Relaxed surfaces of CaIrZn2 (Pnma)

Miller indices refer to the conventional cell with roughly a = 15.5 Å, b = 7.1 Å, c = 5.6 Å. A slab's termination, or an adsorbate's site, needn't be the most stable one. Unless it was free, the lattice is the bulk crystal's, which may come from another functional.

A (101) slab (16 Ca, 16 Ir and 32 Zn atoms), relaxed in RPBE:
64
Lattice="7.2135 0 0 0 16.6483 0 0 0 25.3609" pbc="T T F"
Ir 5.41 15.32 7.878
Ca 5.41 12.487 8.08
Ca 5.41 3.947 8.324
Ca 5.41 8.209 8.271
Zn 4.015 0.696 8.608
Zn 6.806 0.696 8.608
Zn 0.465 14.593 8.675
Zn 3.142 14.593 8.675
Zn 0.493 10.391 9.099
Zn 3.113 10.391 9.099
Zn 0.473 6.076 9.16
Zn 3.133 6.076 9.16
Ca 1.803 2.932 9.319
Ir 1.803 12.586 9.595
Ir 1.803 16.618 9.649
Ir 1.803 8.208 9.679
Ir 5.41 10.363 10.193
Ir 5.41 2.006 10.373
Ir 5.41 6.003 10.354
Ca 5.41 15.56 10.754
Zn 4.049 8.231 10.985
Zn 6.771 8.231 10.985
Zn 3.973 12.448 10.991
Zn 6.847 12.448 10.991
Zn 3.997 4.029 11.323
Zn 6.823 4.029 11.323
Zn 0.442 1.201 11.461
Zn 3.165 1.201 11.461
Ca 1.803 14.621 11.825
Ca 1.803 10.284 11.955
Ca 1.803 6.269 12.104
Ir 1.803 3.223 12.456
Ir 5.41 13.425 12.905
Ca 5.41 10.38 13.257
Ca 5.41 6.364 13.406
Ca 5.41 2.028 13.535
Zn 4.048 15.448 13.9
Zn 6.772 15.448 13.9
Zn 0.391 12.619 14.038
Zn 3.216 12.619 14.038
Zn 0.367 4.201 14.37
Zn 3.24 4.201 14.37
Zn 0.443 8.417 14.375
Zn 3.164 8.417 14.375
Ca 1.803 1.088 14.607
Ir 1.803 10.645 15.007
Ir 1.803 14.642 14.988
Ir 1.803 6.286 15.168
Ir 5.41 0.031 15.712
Ir 5.41 8.44 15.682
Ir 5.41 4.062 15.766
Ca 5.41 13.717 16.042
Zn 4.08 10.572 16.201
Zn 6.74 10.572 16.201
Zn 4.1 6.257 16.262
Zn 6.72 6.257 16.262
Zn 4.072 2.055 16.686
Zn 6.749 2.055 16.686
Zn 0.408 15.952 16.753
Zn 3.199 15.952 16.753
Ca 1.803 12.701 17.037
Ca 1.803 8.439 17.09
Ca 1.803 4.161 17.281
Ir 1.803 1.328 17.483

A (101) slab with C added as an adsorbate (1 C, 16 Ca, 16 Ir and 32 Zn atoms), relaxed in RPBE with the first 40 atoms held:
65
Lattice="7.2135 0 0 0 16.6483 0 0 0 25.3609" pbc="T T F"
Ir 5.41 15.32 6.628
Ca 5.41 12.487 6.83
Ca 5.41 8.209 7.021
Ca 5.41 3.947 7.074
Zn 4.015 0.696 7.358
Zn 6.806 0.696 7.358
Zn 0.465 14.593 7.425
Zn 3.142 14.593 7.425
Zn 0.493 10.391 7.849
Zn 3.113 10.391 7.849
Zn 0.473 6.076 7.91
Zn 3.133 6.076 7.91
Ca 1.803 2.932 8.069
Ir 1.803 12.586 8.345
Ir 1.803 8.208 8.429
Ir 1.803 16.618 8.399
Ir 5.41 10.363 8.943
Ir 5.41 2.006 9.123
Ir 5.41 6.003 9.104
Ca 5.41 15.56 9.504
Zn 4.049 8.231 9.735
Zn 6.771 8.231 9.735
Zn 3.973 12.448 9.741
Zn 6.847 12.448 9.741
Zn 3.997 4.029 10.073
Zn 6.823 4.029 10.073
Zn 0.442 1.201 10.211
Zn 3.165 1.201 10.211
Ca 1.803 14.621 10.575
Ca 1.803 10.284 10.705
Ca 1.803 6.269 10.854
Ir 1.803 3.223 11.206
Ir 5.41 13.425 11.655
Ca 5.41 10.38 12.007
Ca 5.41 6.364 12.156
Ca 5.41 2.028 12.285
Zn 4.048 15.448 12.65
Zn 6.772 15.448 12.65
Zn 0.391 12.619 12.788
Zn 3.216 12.619 12.788
Zn 3.165 4.236 13.029
Zn 0.537 8.388 12.951
Zn 0.343 4.231 13.185
Zn 3.244 8.452 13.254
Ca 1.643 1.061 13.361
Ir 1.8 10.629 13.727
Ir 1.862 14.644 13.747
Ir 1.847 6.328 13.935
Ir 5.65 8.468 14.411
Ir 5.183 4.213 14.497
Ir 5.782 0.095 14.652
Ca 5.439 13.704 14.793
Zn 4.081 10.456 14.948
Zn 6.714 10.725 14.921
Zn 6.78 6.129 15.054
Zn 4.137 6.535 15.064
Zn 4.116 1.997 15.374
Zn 3.343 16.094 15.403
C 7.144 0.748 15.759
Zn 6.772 2.877 15.789
Ca 1.454 8.475 15.832
Ca 1.878 12.589 15.793
Zn 0.691 15.407 15.847
Ca 2.32 4.302 16.075
Ir 1.646 1.306 16.21

A (101) slab (16 Ca, 16 Ir and 32 Zn atoms), relaxed in RPBE with the first 40 atoms held:
64
Lattice="7.2135 0 0 0 16.6483 0 0 0 25.3609" pbc="T T F"
Ir 5.41 15.32 6.628
Ca 5.41 12.487 6.83
Ca 5.41 8.209 7.021
Ca 5.41 3.947 7.074
Zn 4.015 0.696 7.358
Zn 6.806 0.696 7.358
Zn 0.465 14.593 7.425
Zn 3.142 14.593 7.425
Zn 0.493 10.391 7.849
Zn 3.113 10.391 7.849
Zn 0.473 6.076 7.91
Zn 3.133 6.076 7.91
Ca 1.803 2.932 8.069
Ir 1.803 12.586 8.345
Ir 1.803 8.208 8.429
Ir 1.803 16.618 8.399
Ir 5.41 10.363 8.943
Ir 5.41 2.006 9.123
Ir 5.41 6.003 9.104
Ca 5.41 15.56 9.504
Zn 4.049 8.231 9.735
Zn 6.771 8.231 9.735
Zn 3.973 12.448 9.741
Zn 6.847 12.448 9.741
Zn 3.997 4.029 10.073
Zn 6.823 4.029 10.073
Zn 0.442 1.201 10.211
Zn 3.165 1.201 10.211
Ca 1.803 14.621 10.575
Ca 1.803 10.284 10.705
Ca 1.803 6.269 10.854
Ir 1.803 3.223 11.206
Ir 5.41 13.425 11.655
Ca 5.41 10.38 12.007
Ca 5.41 6.364 12.156
Ca 5.41 2.028 12.285
Zn 4.048 15.448 12.65
Zn 6.772 15.448 12.65
Zn 0.391 12.619 12.788
Zn 3.216 12.619 12.788
Zn 0.479 8.41 13.014
Zn 0.358 4.192 13.134
Zn 3.228 4.209 13.106
Zn 3.197 8.427 13.233
Ca 1.809 1.087 13.357
Ir 1.806 14.637 13.745
Ir 1.787 10.639 13.756
Ir 1.801 6.29 13.918
Ir 5.536 8.452 14.433
Ir 5.422 0.036 14.46
Ir 5.369 4.065 14.515
Ca 5.407 13.727 14.796
Zn 6.716 6.191 15.012
Zn 4.101 6.329 14.998
Zn 4.049 10.496 14.971
Zn 6.703 10.676 14.953
Zn 6.758 2.084 15.42
Zn 4.079 2.03 15.451
Zn 0.412 15.955 15.505
Zn 3.206 15.958 15.5
Ca 1.538 8.448 15.83
Ca 1.807 12.7 15.786
Ca 1.886 4.167 16.022
Ir 1.797 1.334 16.231
